Relaxed structures from a DFT study of Sb on In's site beside a vacancy of Se in free-standing monolayer InSe

They can include metastable forms and reference structures, such as a clean host or a free molecule. Learned potentials proposed many of the starting structures, and made any amorphous part.

A slab (In71SbSe71, charge +1, net moment 1 μB), relaxed in r2SCAN+rVV10:
143
Lattice="24.0428 0 0 -12.0214 20.8217 0 0 0 21" pbc="T T F"
Se 0 2.208 7.82
Se 4.007 2.315 7.835
Se 20.036 2.316 7.831
Se 12.022 16.124 7.76
Se -7.982 16.154 7.814
Se 7.983 16.154 7.814
Se -10.008 19.624 7.843
Se 10.009 19.623 7.842
Se -5.995 19.659 7.83
Se 5.995 19.658 7.828
Se 8 2.319 7.904
Se 12.021 2.32 7.911
Se 16.042 2.32 7.901
Se -1.981 5.808 7.856
Se 1.981 5.807 7.857
Se 6 5.778 7.882
Se 10.012 5.77 7.901
Se 14.03 5.77 7.899
Se 18.043 5.779 7.879
Se 8.003 9.231 7.88
Se 12.021 9.225 7.88
Se 16.039 9.232 7.878
Se -3.996 9.252 7.875
Se 0 9.281 7.861
Se 3.996 9.251 7.876
Se -5.996 12.706 7.863
Se -2.001 12.74 7.867
Se 2.001 12.74 7.867
Se 5.996 12.706 7.863
Se 10.006 12.685 7.855
Se 14.037 12.685 7.854
Se -3.999 16.2 7.865
Se 0 16.211 7.874
Se 3.999 16.199 7.865
Se -2.002 19.678 7.885
Se 2.001 19.678 7.884
In -1.972 3.459 9.038
In 1.971 3.459 9.041
In 10.02 17.265 9.032
In 14.023 17.265 9.033
In -4 6.942 9.146
In 4 6.942 9.148
In -2.001 10.432 9.145
In 2.002 10.432 9.146
In 10.014 10.379 9.149
In 14.029 10.379 9.148
In 12.022 13.834 9.105
In -4.007 13.886 9.142
In 0 13.897 9.148
In 4.007 13.886 9.143
In 8.005 13.852 9.125
In 16.038 13.852 9.124
In -6.011 17.348 9.117
In 6.012 17.348 9.116
In 12.021 20.713 9.103
In -7.991 20.813 9.079
In 7.991 20.814 9.075
In 12.021 0.003 9.174
In 5.99 3.474 9.163
In 10.011 3.465 9.187
In 14.031 3.465 9.186
In 18.052 3.474 9.159
In 8.007 6.927 9.168
In 12.021 6.922 9.173
In 16.036 6.927 9.165
In 0 6.986 9.154
In -6.005 10.4 9.15
In 6.005 10.4 9.152
In -2.002 17.36 9.153
In 2.003 17.36 9.152
In -4.013 20.817 9.155
In 4.012 20.817 9.152
In 20.035 0.063 11.847
In -1.698 3.556 11.846
In 1.693 3.554 11.848
In 10.054 17.241 11.804
In 13.989 17.241 11.804
In 7.982 0.008 11.943
In 16.06 0.008 11.94
In 4.007 0.062 11.851
In 18.147 3.48 11.947
In -3.99 6.946 11.932
In 3.991 6.945 11.934
In 0.001 7.037 11.942
In -6.007 10.409 11.937
In 6.007 10.409 11.938
In 10.012 10.38 11.935
In 14.031 10.38 11.935
In -2.007 10.454 11.932
In 2.008 10.453 11.932
In 12.022 13.828 11.895
In -4.018 13.907 11.927
In 0 13.911 11.934
In 4.018 13.906 11.928
In 8.016 13.87 11.914
In 16.027 13.87 11.913
In -6.037 17.374 11.904
In -2.012 17.373 11.939
In 2.012 17.373 11.938
In 6.037 17.374 11.903
In 12.021 0.008 11.96
Sb 0.001 0.275 11.984
In 5.894 3.48 11.951
In 9.985 3.463 11.975
In 14.056 3.463 11.973
In 7.997 6.923 11.955
In 12.021 6.918 11.96
In 16.045 6.923 11.953
Se -10.112 19.649 13.009
Se 10.11 19.652 13.006
Se 3.747 2.352 13.115
Se 20.293 2.353 13.114
Se 7.923 2.32 13.213
Se 12.021 2.319 13.234
Se 16.119 2.32 13.21
Se -1.958 5.797 13.206
Se 1.958 5.797 13.206
Se 5.97 5.779 13.23
Se 10.003 5.778 13.24
Se 14.04 5.779 13.238
Se 18.073 5.78 13.227
Se 8.002 9.243 13.219
Se 12.022 9.242 13.219
Se 16.042 9.243 13.218
Se -3.991 9.26 13.208
Se 0 9.324 13.228
Se 3.991 9.259 13.209
Se -6.015 12.734 13.203
Se 6.016 12.734 13.204
Se 10.017 12.71 13.189
Se 14.027 12.71 13.189
Se -2.012 12.764 13.209
Se 2.012 12.764 13.21
Se -8.051 16.215 13.167
Se -4.04 16.229 13.196
Se 0 16.225 13.213
Se 4.041 16.229 13.195
Se 8.052 16.216 13.168
Se 12.022 16.16 13.167
Se -6.093 19.692 13.193
Se -2.03 19.685 13.221
Se 2.029 19.685 13.22
Se 6.093 19.693 13.19

A slab (In71SbSe71, charge +1, net moment 1 μB), relaxed in rev-vdW-DF2:
143
Lattice="24.2958 0 0 -12.1479 21.0408 0 0 0 21" pbc="T T F"
Se 12.148 16.298 7.739
Se 0 2.229 7.767
Se 4.061 2.335 7.799
Se 20.234 2.335 7.795
Se 6.068 5.842 7.849
Se 18.228 5.843 7.846
Se -2.004 5.879 7.819
Se 2.004 5.879 7.82
Se -4.041 9.353 7.847
Se 0 9.382 7.831
Se 4.041 9.353 7.849
Se -6.062 12.843 7.838
Se 6.062 12.842 7.839
Se 10.113 12.823 7.831
Se 14.183 12.823 7.831
Se -2.023 12.873 7.842
Se 2.023 12.873 7.842
Se -8.069 16.328 7.79
Se 8.07 16.327 7.79
Se -4.042 16.368 7.837
Se 0 16.378 7.846
Se 4.042 16.368 7.837
Se -10.124 19.841 7.819
Se 10.124 19.84 7.819
Se -6.057 19.863 7.799
Se 6.056 19.862 7.797
Se 8.09 2.342 7.868
Se 12.147 2.344 7.878
Se 16.204 2.343 7.865
Se 10.119 5.833 7.872
Se 14.175 5.833 7.871
Se 8.09 9.333 7.854
Se 12.148 9.327 7.856
Se 16.205 9.334 7.853
Se -2.023 19.882 7.854
Se 2.022 19.882 7.853
In -1.994 3.495 8.992
In 1.993 3.495 8.995
In 10.127 17.457 9.02
In 14.169 17.457 9.021
In 6.062 3.512 9.141
In 18.233 3.512 9.137
In -4.047 7.017 9.127
In 4.047 7.017 9.13
In 0 7.063 9.136
In -6.07 10.512 9.14
In -2.023 10.541 9.133
In 2.023 10.541 9.134
In 6.07 10.511 9.142
In 10.12 10.493 9.141
In 14.176 10.493 9.14
In -4.049 14.032 9.131
In 0 14.041 9.137
In 4.05 14.032 9.132
In 8.092 14.001 9.116
In 12.148 13.985 9.098
In 16.204 14.002 9.115
In -6.073 17.53 9.104
In -2.024 17.541 9.139
In 2.024 17.541 9.138
In 6.074 17.53 9.103
In 12.148 20.95 9.117
In -8.075 21.028 9.061
In -4.054 21.036 9.136
In 4.053 21.036 9.134
In 8.075 21.029 9.058
In 12.148 0.002 9.156
In 10.118 3.502 9.17
In 14.177 3.502 9.168
In 8.094 7.004 9.153
In 12.148 6.998 9.16
In 16.201 7.004 9.151
In -1.736 3.572 11.836
In 1.731 3.569 11.838
In 10.159 17.432 11.814
In 14.137 17.431 11.814
In 8.071 0.007 11.947
In 16.224 0.007 11.944
In 4.057 0.056 11.855
In 20.238 0.058 11.851
In 18.321 3.518 11.947
In -4.035 7.016 11.936
In 4.035 7.015 11.938
In 0.001 7.104 11.944
In -6.07 10.518 11.949
In 6.071 10.517 11.95
In 10.119 10.493 11.948
In 14.177 10.493 11.947
In -2.028 10.558 11.941
In 2.028 10.558 11.942
In -4.059 14.049 11.938
In 4.059 14.049 11.939
In 8.101 14.017 11.927
In 12.148 13.98 11.91
In 16.195 14.017 11.926
In 0 14.053 11.945
In -6.097 17.553 11.913
In -2.032 17.552 11.946
In 2.032 17.552 11.946
In 6.097 17.553 11.912
In 12.147 0.007 11.963
Sb 0.001 0.293 12.029
In 5.973 3.517 11.95
In 10.094 3.5 11.979
In 14.2 3.5 11.978
In 8.085 6.999 11.963
In 12.147 6.994 11.969
In 16.211 7 11.96
Se -10.206 19.86 13.043
Se 10.203 19.863 13.04
Se 3.808 2.375 13.129
Se 20.485 2.376 13.127
Se 8.015 2.342 13.233
Se 16.28 2.343 13.23
Se -1.978 5.843 13.211
Se 1.978 5.843 13.212
Se 6.036 5.839 13.248
Se 18.26 5.84 13.244
Se 8.087 9.341 13.245
Se 12.148 9.341 13.246
Se 16.209 9.341 13.243
Se -4.032 9.351 13.231
Se 0 9.411 13.25
Se 4.033 9.351 13.232
Se 10.122 12.847 13.218
Se 14.174 12.847 13.217
Se -6.078 12.867 13.228
Se -2.033 12.892 13.234
Se 2.033 12.892 13.235
Se 6.079 12.867 13.229
Se 12.148 16.338 13.192
Se -8.135 16.388 13.19
Se -4.08 16.396 13.22
Se 0 16.391 13.236
Se 4.081 16.396 13.22
Se 8.135 16.389 13.191
Se -6.148 19.896 13.214
Se -2.049 19.889 13.24
Se 2.048 19.89 13.239
Se 6.148 19.897 13.212
Se 12.148 2.342 13.254
Se 10.109 5.839 13.261
Se 14.187 5.839 13.26

A slab (In127SbSe127, charge +1, net moment 1 μB), relaxed in r2SCAN+rVV10:
255
Lattice="32.0571 0 0 -16.0285 27.7622 0 0 0 21" pbc="T T F"
Se 16.028 23.064 7.743
Se 0 2.211 7.789
Se 4.008 2.316 7.814
Se 28.049 2.317 7.815
Se -1.984 5.812 7.835
Se 1.984 5.812 7.834
Se 0 9.287 7.838
Se 14.013 19.625 7.839
Se 18.044 19.625 7.839
Se -11.989 23.094 7.8
Se 11.989 23.094 7.799
Se -14.017 26.566 7.828
Se -10.001 26.596 7.817
Se 10.001 26.597 7.817
Se 14.017 26.566 7.828
Se 7.997 2.32 7.897
Se 12.011 2.32 7.92
Se 16.029 2.32 7.928
Se 20.046 2.32 7.92
Se 24.06 2.32 7.898
Se 6.004 5.784 7.869
Se 10.011 5.776 7.906
Se 14.023 5.774 7.921
Se 18.035 5.775 7.921
Se 22.046 5.776 7.907
Se 26.053 5.785 7.871
Se 8.01 9.244 7.883
Se 12.019 9.236 7.901
Se 16.029 9.234 7.907
Se 20.039 9.236 7.902
Se 24.047 9.244 7.886
Se -4.003 9.261 7.862
Se 4.002 9.261 7.861
Se -6.009 12.723 7.868
Se -2.006 12.746 7.854
Se 2.005 12.746 7.852
Se 6.009 12.723 7.866
Se 10.013 12.706 7.879
Se 14.023 12.698 7.886
Se 18.035 12.698 7.887
Se 22.044 12.706 7.881
Se -8.009 16.185 7.868
Se -4.008 16.208 7.861
Se 0 16.216 7.859
Se 4.007 16.209 7.86
Se 8.009 16.186 7.865
Se 12.014 16.167 7.864
Se 16.029 16.162 7.863
Se 20.044 16.167 7.866
Se -10.004 19.644 7.853
Se 10.004 19.644 7.851
Se -6.006 19.672 7.865
Se -2.003 19.684 7.871
Se 2.003 19.684 7.87
Se 6.006 19.672 7.864
Se -8.004 23.135 7.86
Se 8.004 23.135 7.86
Se -4.004 23.151 7.881
Se 0 23.156 7.89
Se 4.004 23.151 7.881
Se -6.01 26.617 7.886
Se -2.005 26.621 7.908
Se 2.005 26.621 7.908
Se 6.01 26.617 7.887
In -1.97 3.462 9.014
In 1.97 3.462 9.013
In 14.027 24.204 9.015
In 18.03 24.204 9.015
In 5.987 3.479 9.148
In 26.07 3.479 9.149
In -4.002 6.95 9.129
In 0 6.993 9.128
In 4.001 6.95 9.127
In -6.008 10.415 9.148
In -2.002 10.438 9.127
In 2.002 10.438 9.126
In 6.007 10.415 9.146
In -8.012 13.875 9.149
In -4.01 13.896 9.136
In 0 13.902 9.13
In 4.009 13.896 9.135
In 8.012 13.875 9.147
In 10.014 17.333 9.138
In 14.021 17.314 9.132
In 18.036 17.314 9.133
In 22.043 17.333 9.14
In -6.011 17.357 9.141
In -2.005 17.367 9.139
In 2.004 17.367 9.138
In 6.011 17.357 9.139
In -8.012 20.817 9.135
In -4.007 20.832 9.149
In 4.007 20.832 9.148
In 8.012 20.817 9.134
In 12.012 20.79 9.11
In 16.028 20.773 9.088
In 20.045 20.79 9.111
In -10.018 24.285 9.105
In 10.018 24.285 9.105
In 16.028 27.663 9.085
In -11.997 27.755 9.06
In -8.022 27.758 9.147
In 8.022 27.758 9.148
In 11.997 27.755 9.06
In 12.017 0.003 9.184
In 16.029 0.003 9.194
In 20.04 0.003 9.184
In 10.003 3.47 9.189
In 14.019 3.467 9.203
In 18.038 3.467 9.203
In 22.054 3.47 9.19
In 8.006 6.939 9.165
In 12.016 6.931 9.188
In 16.028 6.929 9.196
In 20.041 6.931 9.189
In 24.051 6.939 9.167
In 10.014 10.4 9.165
In 14.023 10.393 9.176
In 18.034 10.393 9.177
In 22.043 10.4 9.167
In 12.018 13.859 9.154
In 16.029 13.855 9.156
In 20.039 13.859 9.155
In 0 20.835 9.153
In -6.01 24.297 9.153
In -2.004 24.302 9.171
In 2.004 24.302 9.171
In 6.01 24.297 9.153
In 4.004 0.06 11.831
In 28.054 0.06 11.831
In -1.684 3.552 11.819
In 1.684 3.552 11.819
In 14.063 24.18 11.785
In 17.994 24.18 11.785
In 7.97 0.005 11.935
In 24.087 0.005 11.936
In 5.879 3.483 11.935
In 26.178 3.483 11.937
In -3.987 6.948 11.914
In 3.987 6.948 11.913
In 0 7.039 11.915
In -6.001 10.415 11.934
In 6.001 10.415 11.931
In -2.005 10.451 11.913
In 2.005 10.451 11.912
In -8.012 13.881 11.935
In -4.012 13.904 11.922
In 0 13.908 11.916
In 4.012 13.904 11.92
In 8.012 13.881 11.933
In 12.017 13.865 11.94
In 16.028 13.861 11.942
In 20.04 13.865 11.942
In 10.021 17.346 11.924
In 14.022 17.322 11.917
In 18.035 17.322 11.918
In 22.036 17.346 11.926
In -6.017 17.366 11.927
In -2.007 17.37 11.925
In 2.007 17.37 11.924
In 6.017 17.366 11.925
In -8.026 20.832 11.921
In -4.015 20.836 11.935
In 0 20.837 11.939
In 4.015 20.836 11.934
In 8.026 20.832 11.919
In 12.026 20.809 11.898
In 16.028 20.771 11.878
In 20.031 20.809 11.899
In -10.048 24.307 11.891
In -6.029 24.304 11.938
In 6.029 24.304 11.938
In 10.048 24.307 11.891
In 11.999 0.003 11.97
In 16.029 0.002 11.98
In 20.058 0.003 11.969
Sb 0 0.274 11.968
In 9.958 3.466 11.976
In 14.007 3.464 11.989
In 18.05 3.464 11.989
In 22.099 3.466 11.976
In 7.989 6.932 11.952
In 12.006 6.928 11.974
In 16.028 6.928 11.982
In 20.051 6.929 11.976
In 24.068 6.932 11.954
In 10.008 10.401 11.951
In 14.021 10.395 11.962
In 18.036 10.395 11.963
In 22.049 10.401 11.954
In -2.011 24.302 11.957
In 2.011 24.302 11.957
Se -14.119 26.589 12.99
Se 14.119 26.589 12.99
Se 3.729 2.35 13.094
Se 28.328 2.35 13.094
Se 7.894 2.317 13.206
Se 11.973 2.315 13.247
Se 20.083 2.314 13.246
Se 24.163 2.316 13.207
Se -1.953 5.792 13.178
Se 1.953 5.792 13.177
Se 5.957 5.779 13.216
Se 9.982 5.78 13.243
Se 22.075 5.78 13.245
Se 26.101 5.779 13.218
Se 7.99 9.248 13.219
Se 12.007 9.248 13.237
Se 16.028 9.249 13.244
Se 20.049 9.248 13.239
Se 24.067 9.248 13.221
Se -3.982 9.255 13.195
Se 0 9.317 13.209
Se 3.982 9.255 13.193
Se -6.001 12.729 13.206
Se 6.001 12.729 13.203
Se 10.008 12.72 13.217
Se 14.021 12.718 13.223
Se 18.036 12.718 13.224
Se 22.049 12.72 13.219
Se -2.004 12.753 13.196
Se 2.005 12.753 13.195
Se -8.015 16.2 13.204
Se -4.011 16.214 13.201
Se 0 16.215 13.197
Se 4.012 16.213 13.199
Se 8.015 16.2 13.202
Se 12.019 16.188 13.205
Se 16.028 16.187 13.203
Se 20.037 16.188 13.206
Se -10.032 19.673 13.192
Se -6.027 19.682 13.203
Se -2.009 19.68 13.208
Se 2.01 19.68 13.207
Se 6.027 19.682 13.202
Se 10.032 19.672 13.191
Se 14.027 19.653 13.173
Se 18.03 19.654 13.173
Se -4.029 23.148 13.218
Se 0 23.146 13.225
Se 4.029 23.147 13.218
Se 16.028 23.103 13.152
Se -12.066 23.155 13.153
Se -8.06 23.157 13.187
Se 8.06 23.157 13.187
Se 12.066 23.155 13.153
Se -10.113 26.627 13.18
Se -6.063 26.616 13.222
Se -2.02 26.611 13.242
Se 2.02 26.611 13.242
Se 6.063 26.616 13.222
Se 10.113 26.626 13.181
Se 16.028 2.314 13.256
Se 14.012 5.781 13.256
Se 18.044 5.78 13.257

A slab (In71SbSe71), relaxed in rev-vdW-DF2:
143
Lattice="24.2958 0 0 -12.1479 21.0408 0 0 0 21" pbc="T T F"
Se 2.065 5.967 7.634
Se 4.184 2.314 7.66
Se 0.092 2.409 7.676
Se 8.185 2.329 7.817
Se 6.121 5.878 7.795
Se -0.009 9.379 7.829
Se 4.077 9.393 7.842
Se -6.041 19.867 7.839
Se 12.199 2.332 7.872
Se 16.225 2.323 7.914
Se 20.234 2.275 7.927
Se 14.195 5.85 7.898
Se 18.222 5.839 7.9
Se -2.042 5.865 7.851
Se 10.165 5.861 7.856
Se -4.067 9.357 7.9
Se 8.127 9.389 7.866
Se 12.167 9.38 7.904
Se 16.199 9.368 7.919
Se -6.098 12.881 7.933
Se -2.037 12.861 7.892
Se 2.026 12.871 7.878
Se 6.091 12.888 7.903
Se 10.133 12.898 7.928
Se 14.168 12.893 7.936
Se -8.13 16.408 7.929
Se -4.055 16.363 7.894
Se 0.003 16.359 7.898
Se 4.063 16.369 7.924
Se 12.112 16.409 7.937
Se -10.129 19.947 7.938
Se -1.995 19.859 7.878
Se 2.049 19.861 7.907
Se 8.123 16.413 7.963
Se 6.11 19.865 7.953
Se 10.182 19.933 8.11
In 2.194 3.623 8.899
In -1.941 3.471 8.979
In 6.13 3.515 9.035
In 8.123 0.005 9.135
In 4.119 0.071 9.111
In 10.172 3.517 9.139
In 0.059 7.015 9.056
In 4.062 7.023 9.064
In 8.129 7.036 9.124
In 2.029 10.519 9.135
In 12.168 -0.001 9.174
In 0.074 0.206 9.187
In 14.2 3.508 9.184
In 18.235 3.509 9.2
In 12.168 7.032 9.175
In 16.205 7.024 9.196
In 20.239 7.018 9.183
In -6.076 10.537 9.211
In -2.02 10.517 9.166
In 6.092 10.537 9.165
In 10.136 10.547 9.189
In 14.178 10.547 9.21
In -4.049 14.035 9.197
In -0.002 14.019 9.18
In 4.048 14.023 9.193
In -8.112 14.07 9.227
In 8.101 14.058 9.219
In 12.147 14.071 9.226
In -2.023 17.528 9.18
In 2.026 17.524 9.2
In 6.074 17.532 9.25
In -6.068 17.559 9.177
In 14.135 17.591 9.191
In 4.067 21.025 9.213
In 10.129 17.539 9.345
In 8.076 21.03 9.35
In 2.126 3.243 11.677
In 22.183 3.279 11.839
In 6.15 3.522 11.842
In 8.094 0.007 11.946
In 4.084 0.065 11.919
Sb 0.135 1.082 11.92
In 10.163 3.515 11.943
In 0.03 6.891 11.858
In 4.001 6.893 11.876
In 8.116 7.029 11.928
In 2.007 10.454 11.94
In 14.185 3.504 11.99
In 18.209 3.487 12.006
In 20.262 6.945 11.988
In 12.161 7.029 11.982
In 16.205 7.019 12.004
In -6.07 10.523 12.02
In -2.014 10.467 11.971
In 6.052 10.469 11.97
In 10.127 10.539 11.996
In 14.178 10.548 12.017
In -4.054 14.019 12.002
In -0.014 13.99 11.987
In 4.023 13.981 11.999
In 8.069 14.017 12.026
In -8.138 14.108 12.037
In 12.139 14.08 12.036
In -2.045 17.52 11.986
In 2 17.506 12.006
In -6.095 17.558 11.98
In 14.027 17.69 11.989
In -0.009 21.033 11.981
In 4.039 21.008 12.02
In 6.041 17.499 12.059
In 10.073 17.601 12.149
In 8.111 20.932 12.154
Se -1.961 5.638 13.129
Se 1.987 5.576 13.078
Se -10.361 20.254 13.054
Se 4.154 2.396 13.174
Se 8.127 2.355 13.206
Se 6.082 5.832 13.166
Se 10.125 5.849 13.239
Se 0.002 9.214 13.201
Se 4.015 9.231 13.197
Se 12.156 2.336 13.266
Se 16.193 2.322 13.296
Se 20.232 2.316 13.319
Se 14.176 5.846 13.278
Se 18.227 5.828 13.292
Se -4.031 9.297 13.271
Se 8.099 9.34 13.258
Se 12.15 9.36 13.284
Se 16.199 9.355 13.301
Se -2.034 12.806 13.27
Se 1.996 12.779 13.261
Se 6.041 12.795 13.28
Se -6.098 12.886 13.29
Se 10.119 12.868 13.301
Se 14.163 12.886 13.315
Se -0.034 16.33 13.279
Se 3.998 16.31 13.306
Se -4.081 16.367 13.278
Se -8.189 16.512 13.261
Se -6.096 19.9 13.253
Se -2.049 19.87 13.256
Se 1.99 19.851 13.289
Se 10.161 19.897 13.347
Se 8.046 16.32 13.356
Se 12.146 16.406 13.358
Se 6.002 19.826 13.366

A slab (In127SbSe127), relaxed in r2SCAN+rVV10:
255
Lattice="32.0571 0 0 -16.0285 27.7622 0 0 0 21" pbc="T T F"
Se 2.041 5.907 7.636
Se 4.14 2.286 7.667
Se 0.072 2.39 7.698
Se 8.101 2.301 7.828
Se 6.057 5.815 7.802
Se -0.011 9.279 7.845
Se 4.033 9.295 7.848
Se 12.076 2.307 7.887
Se 16.061 2.308 7.926
Se 20.053 2.305 7.946
Se -2.024 5.788 7.862
Se 10.065 5.798 7.863
Se 14.061 5.793 7.913
Se 18.054 5.788 7.943
Se 26.039 5.767 7.934
Se -4.021 9.242 7.926
Se 8.045 9.288 7.871
Se 12.052 9.278 7.914
Se 16.052 9.272 7.946
Se -2.019 12.724 7.926
Se 2 12.739 7.896
Se 6.024 12.746 7.91
Se 10.038 12.753 7.93
Se -0.012 16.193 7.939
Se 4.005 16.199 7.936
Se 8.022 16.211 7.949
Se -8.024 23.132 7.935
Se -4.008 23.122 7.94
Se 0 23.122 7.947
Se -9.986 26.596 7.861
Se -5.981 26.59 7.903
Se -1.984 26.592 7.925
Se 2.015 26.593 7.944
Se 24.05 2.293 7.961
Se 28.033 2.251 7.951
Se 22.047 5.778 7.955
Se 20.047 9.264 7.964
Se 24.041 9.253 7.962
Se -6.024 12.723 7.969
Se 18.042 12.747 7.976
Se 22.037 12.737 7.981
Se 14.044 12.752 7.956
Se -8.034 16.208 7.988
Se -4.024 16.192 7.96
Se 12.034 16.221 7.967
Se 16.034 16.224 7.985
Se 20.029 16.219 7.992
Se -10.049 19.694 7.991
Se -6.027 19.663 7.963
Se -2.014 19.656 7.953
Se 1.998 19.658 7.951
Se 6.01 19.665 7.96
Se 10.023 19.683 7.976
Se 14.025 19.696 7.996
Se 18.019 19.698 7.996
Se 4.008 23.125 7.959
Se 8.02 23.134 7.986
Se -12.062 23.179 7.972
Se 12.035 23.174 8.01
Se 15.986 23.172 7.98
Se 6.018 26.592 7.964
Se 10.038 26.593 7.992
Se -14.038 26.674 7.966
Se 14.074 26.658 8.15
In 2.167 3.585 8.867
In -1.935 3.437 9.024
In 6.068 3.476 9.03
In 0.05 6.933 9.049
In 8.037 0.006 9.141
In 4.075 0.069 9.112
In 10.068 3.48 9.134
In 4.018 6.949 9.055
In 8.048 6.959 9.114
In 2.008 10.407 9.132
In 12.041 0.002 9.181
In 0.066 0.208 9.184
In 14.057 3.475 9.185
In 18.051 3.47 9.215
In 22.049 3.461 9.229
In 26.053 3.46 9.22
In 20.048 6.944 9.23
In 24.048 6.934 9.227
In 28.048 6.926 9.193
In 12.049 6.955 9.171
In 16.049 6.951 9.21
In -6.006 10.403 9.232
In -2 10.398 9.175
In 6.031 10.42 9.157
In 10.038 10.427 9.181
In 14.043 10.429 9.214
In 18.045 10.426 9.238
In 22.046 10.418 9.245
In -4.009 13.876 9.228
In -0.004 13.871 9.195
In 4.006 13.876 9.189
In 8.022 13.89 9.207
In 12.033 13.901 9.227
In 16.037 13.905 9.249
In -2.011 17.343 9.227
In 1.997 17.341 9.218
In 6.007 17.348 9.225
In -6.017 17.355 9.247
In 10.02 17.365 9.24
In -8.022 20.835 9.239
In -4.015 20.816 9.229
In -0.007 20.811 9.226
In 4.001 20.812 9.234
In -10.018 24.319 9.197
In -6.013 24.289 9.201
In -2.005 24.284 9.213
In 2.001 24.282 9.226
In 6.006 24.281 9.246
In 17.984 24.348 9.221
In 8.021 27.742 9.247
In 0.011 27.758 9.207
In 4.012 27.754 9.226
In -8.017 13.89 9.256
In 20.039 13.901 9.26
In -10.03 17.379 9.268
In 14.026 17.378 9.259
In 18.029 17.383 9.269
In 8.008 20.818 9.251
In -12.044 20.871 9.267
In 12.015 20.85 9.267
In 16.02 20.866 9.271
In 10.013 24.29 9.288
In 14.023 24.287 9.371
In 11.985 27.757 9.361
In 2.141 3.254 11.622
In 29.992 3.214 11.848
In 6.089 3.487 11.816
In 0.033 6.815 11.83
In 3.966 6.829 11.846
In 8.008 0.016 11.93
In 4.034 0.067 11.898
Sb 0.178 1.108 11.878
In 10.059 3.481 11.918
In 8.034 6.952 11.897
In 1.995 10.344 11.916
In 5.997 10.36 11.941
In 12.019 0.006 11.966
In 16.022 -0.003 11.992
In 26.038 3.441 12.005
In 14.044 3.476 11.97
In 18.041 3.47 11.999
In 22.042 3.46 12.013
In 28.085 6.841 11.976
In 16.041 6.948 11.995
In 20.047 6.942 12.015
In 24.058 6.927 12.013
In 12.037 6.95 11.956
In -1.983 10.344 11.959
In -5.983 10.369 12.018
In 10.024 10.414 11.966
In 14.035 10.422 11.999
In 18.043 10.422 12.023
In 22.052 10.413 12.031
In -0.002 13.839 11.98
In 3.993 13.838 11.974
In -8.008 13.882 12.042
In -3.997 13.851 12.013
In 8.001 13.855 11.992
In 12.024 13.89 12.012
In 16.034 13.901 12.034
In 20.042 13.9 12.046
In -2.01 17.33 12.012
In 1.991 17.322 12.003
In 5.993 17.323 12.009
In 10.004 17.34 12.024
In -6.014 17.35 12.032
In 14.023 17.375 12.043
In -8.03 20.845 12.023
In -4.021 20.817 12.014
In -0.014 20.805 12.011
In 3.989 20.8 12.019
In 7.992 20.798 12.036
In -10.044 24.334 11.979
In -6.03 24.298 11.987
In -2.019 24.287 11.997
In 1.986 24.279 12.011
In 5.987 24.274 12.031
In 17.874 24.465 11.995
In 8.004 27.731 12.032
In 3.994 27.752 12.011
In -10.035 17.395 12.054
In 18.03 17.39 12.054
In 11.997 20.833 12.052
In -12.073 20.928 12.054
In 16.016 20.886 12.059
In 9.99 24.271 12.077
In 12.036 27.655 12.142
In 13.977 24.367 12.151
Se 1.976 5.526 13.04
Se -14.264 27.002 13.038
Se 4.106 2.379 13.129
Se -1.916 5.559 13.105
Se 6.019 5.774 13.122
Se 8.042 2.341 13.172
Se 12.032 2.323 13.232
Se 10.018 5.789 13.199
Se 14.027 5.788 13.248
Se 0.018 9.108 13.166
Se 3.984 9.138 13.158
Se -3.962 9.164 13.25
Se 8.016 9.236 13.216
Se 12.022 9.253 13.248
Se 1.996 12.642 13.229
Se 5.992 12.665 13.239
Se -6.031 26.627 13.232
Se -10.044 26.655 13.229
Se 16.031 2.314 13.264
Se 20.034 2.308 13.284
Se 24.041 2.299 13.291
Se 28.044 2.289 13.3
Se 18.036 5.784 13.277
Se 22.05 5.776 13.287
Se 26.067 5.755 13.278
Se 24.059 9.237 13.294
Se 16.032 9.257 13.28
Se 20.044 9.253 13.296
Se -5.996 12.691 13.29
Se -1.99 12.653 13.254
Se 10.015 12.712 13.265
Se 14.025 12.728 13.289
Se 18.035 12.733 13.307
Se 22.044 12.725 13.313
Se -0.008 16.147 13.271
Se 3.989 16.144 13.268
Se -8.024 16.208 13.309
Se -4.009 16.168 13.291
Se 7.996 16.161 13.281
Se 12.017 16.196 13.3
Se 16.028 16.213 13.317
Se 20.031 16.216 13.325
Se -2.019 19.647 13.286
Se 1.983 19.634 13.284
Se 5.983 19.629 13.296
Se 9.995 19.642 13.311
Se -10.056 19.736 13.303
Se -6.028 19.673 13.297
Se 14.021 19.69 13.318
Se 18.02 19.71 13.327
Se -4.031 23.141 13.273
Se -0.023 23.124 13.28
Se 3.977 23.114 13.295
Se 7.97 23.104 13.32
Se -8.049 23.173 13.272
Se -12.12 23.313 13.252
Se -2.02 26.608 13.259
Se 1.984 26.598 13.28
Se 5.98 26.593 13.299
Se 14.069 26.644 13.322
Se 11.975 23.111 13.364
Se 16.026 23.191 13.359
Se 9.953 26.574 13.362
